Relaxed structures from a DFT study of an adlayer of OH on Si/Ti-terminated C54-TiSi2(131) (axes a < b < c)

They can include metastable forms and reference structures, such as a clean host or a free molecule. Learned potentials proposed many of the starting structures, and made any amorphous part.

A slab (H18O18Si48Ti24), relaxed in rev-vdW-DF2 with the first 36 atoms held:
108
Lattice="11.2998 0 0 -0.3276 9.7828 0 0 0 25" pbc="T T F"
Ti 2.534 0.134 6.02
Si -0.004 1.211 6
Si 8.731 2.317 6.04
Ti 6.192 3.394 6.02
Si 3.653 4.472 6
Si 1.088 5.578 6.04
Ti 9.849 6.655 6.02
Si 7.311 7.733 6
Si 4.746 8.839 6.04
Si 6.667 0.95 6.575
Si 4.103 2.057 6.615
Ti 1.564 3.134 6.596
Si 10.325 4.211 6.575
Si 7.76 5.317 6.615
Ti 5.221 6.395 6.596
Si 2.682 7.472 6.575
Si 0.117 8.578 6.615
Ti 8.879 9.656 6.596
Si 4.083 0.167 8.302
Si 1.518 1.274 8.342
Ti 10.279 2.351 8.322
Si 7.74 3.428 8.302
Si 5.175 4.535 8.342
Ti 2.636 5.612 8.322
Si 0.098 6.689 8.302
Si 8.832 7.796 8.342
Ti 6.294 8.873 8.322
Si 8.189 1.013 8.918
Ti 5.651 2.09 8.898
Si 3.112 3.168 8.878
Si 0.547 4.274 8.918
Ti 9.308 5.351 8.898
Si 6.769 6.428 8.878
Si 4.204 7.535 8.918
Ti 1.666 8.612 8.898
Si 10.427 9.69 8.878
Si 5.628 0.181 10.576
Ti 3.041 1.298 10.611
Si 0.515 2.407 10.643
Si 9.272 3.468 10.595
Ti 6.693 4.57 10.648
Si 4.186 5.683 10.632
Ti 10.372 7.796 10.556
Si 1.607 6.741 10.659
Si 7.854 8.914 10.666
Si 7.161 2.115 11.137
Si 0.617 9.755 11.056
Si 4.574 3.245 11.229
Si 10.837 5.356 11.184
Si 8.289 6.505 11.155
Si 3.23 8.636 11.154
Ti 9.707 1.08 11.378
Ti 2.042 4.331 11.379
Ti 5.773 7.591 11.505
Si 4.572 1.25 12.746
Si 8.221 4.518 12.726
Si 0.47 7.971 12.749
Ti 7.145 0.37 12.945
Si 9.232 8.854 12.942
Si 1.835 2.369 12.986
Ti 10.805 3.56 13.059
Si 5.417 5.659 13.072
Ti 3.182 6.943 13.08
Si 0.04 0.672 13.422
Ti 6.068 3.187 13.411
Si 3.547 4.269 13.417
Ti 2.175 9.692 13.421
Si 8.642 2.352 13.531
Si 1.018 5.696 13.457
Ti 9.854 6.509 13.492
Si 7.372 7.136 13.63
Si 4.768 8.866 13.595
O 8.092 5.577 14.148
O 8.404 9.643 14.327
O 4.668 1.928 14.427
O 3.353 8.468 14.401
O 7.224 1.867 14.526
O 1.142 2.996 14.511
O 10.991 5.062 14.507
O 2.056 6.208 14.618
O 4.875 6.463 14.604
H 3.93 2.45 14.844
O 9.621 2.831 14.851
O 5.717 9.444 14.935
H 8.042 8.994 14.992
H 6.812 1.117 15.066
O 3.504 4.051 15.148
O 11.094 0.778 15.164
H 10.123 2.039 15.229
H 1.08 2.294 15.199
H 7.004 4.855 15.329
H 4.316 6.015 15.275
O 7.31 7.56 15.326
H -0.038 4.732 15.388
H 6.218 8.689 15.377
H 4.405 4.14 15.529
O 6.351 4.123 15.518
O 9.848 7.32 15.478
H 10.293 9.775 15.5
O 2.451 0.596 15.567
H 8.277 7.393 15.642
H 3.383 0.475 15.837
H 1.584 7.44 15.79
H 6.878 3.421 15.948
H 1.65 9.55 15.959
H 10.037 6.581 16.085
H 0.146 7.963 16.054
O 1.086 8.116 16.331

A slab (H18O18Si48Ti24), relaxed in rev-vdW-DF2 with the first 36 atoms held:
108
Lattice="11.2998 0 0 -0.3276 9.7828 0 0 0 25" pbc="T T F"
Ti 2.534 0.134 6.02
Si -0.004 1.211 6
Si 8.731 2.317 6.04
Ti 6.192 3.394 6.02
Si 3.653 4.472 6
Si 1.088 5.578 6.04
Ti 9.849 6.655 6.02
Si 7.311 7.733 6
Si 4.746 8.839 6.04
Si 6.667 0.95 6.575
Si 4.103 2.057 6.615
Ti 1.564 3.134 6.596
Si 10.325 4.211 6.575
Si 7.76 5.317 6.615
Ti 5.221 6.395 6.596
Si 2.682 7.472 6.575
Si 0.117 8.578 6.615
Ti 8.879 9.656 6.596
Si 4.083 0.167 8.302
Si 1.518 1.274 8.342
Ti 10.279 2.351 8.322
Si 7.74 3.428 8.302
Si 5.175 4.535 8.342
Ti 2.636 5.612 8.322
Si 0.098 6.689 8.302
Si 8.832 7.796 8.342
Ti 6.294 8.873 8.322
Si 8.189 1.013 8.918
Ti 5.651 2.09 8.898
Si 3.112 3.168 8.878
Si 0.547 4.274 8.918
Ti 9.308 5.351 8.898
Si 6.769 6.428 8.878
Si 4.204 7.535 8.918
Ti 1.666 8.612 8.898
Si 10.427 9.69 8.878
Si 5.586 0.217 10.626
Ti 3.044 1.273 10.578
Si 0.557 2.397 10.647
Si 9.288 3.461 10.583
Ti 6.7 4.539 10.6
Si 1.608 6.752 10.628
Ti 10.342 7.802 10.568
Si 7.844 8.918 10.641
Si 4.177 5.674 10.655
Si 7.181 2.091 11.15
Si 4.595 3.239 11.085
Si 10.852 5.392 11.178
Si 8.258 6.477 11.204
Si 3.192 8.63 11.195
Si 0.636 9.681 11.178
Ti 9.728 1.068 11.365
Ti 2.073 4.37 11.441
Ti 5.712 7.599 11.392
Si 8.219 4.524 12.742
Si 4.493 1.419 12.75
Ti 7.182 0.332 13.019
Si 1.887 2.378 12.999
Ti 10.847 3.632 13.027
Si 5.501 5.628 12.996
Si 0.467 7.967 13.039
Si 9.293 8.943 13.024
Ti 3.174 6.894 13.072
Si 7.299 7.47 13.348
Si 0.039 0.864 13.402
Si 8.753 2.332 13.408
Ti 6.157 3.192 13.48
Si 3.69 3.93 13.477
Ti 9.754 6.472 13.51
Si 4.702 8.958 13.506
Ti 2.199 9.741 13.52
Si 1.045 5.64 13.601
O 7.365 1.836 14.441
O 1.162 3.123 14.44
O 10.965 5.137 14.396
O 4.746 6.287 14.443
O 3.422 8.396 14.413
O 8.363 5.106 14.457
O 8.581 9.646 14.536
O 9.669 2.852 14.799
O 0.936 8.475 14.764
O 5.737 9.468 14.792
H 7.522 5.308 14.933
O 2.079 6.149 14.867
O 11.269 0.878 15.143
H 0.834 2.471 15.113
H 9.309 3.722 15.114
H 4.401 5.684 15.138
O 7.072 7.345 15.062
O 3.575 3.797 15.177
H 1.717 7.006 15.229
H 6.205 8.665 15.205
H 0.236 8.994 15.235
H 8.733 8.955 15.233
H 7.424 1.376 15.304
O 6.093 3.9 15.374
H 8.016 7.291 15.448
O 9.61 7.354 15.399
O 2.849 0.997 15.455
H 10.396 1.184 15.459
H 3.154 1.934 15.523
H 4.531 3.778 15.512
H 6.614 3.427 16.044
H 10.029 6.763 16.048
H 3.252 0.446 16.187
H 3.65 8.45 16.205
O 3.605 8.918 17.077
H 2.964 8.417 17.607
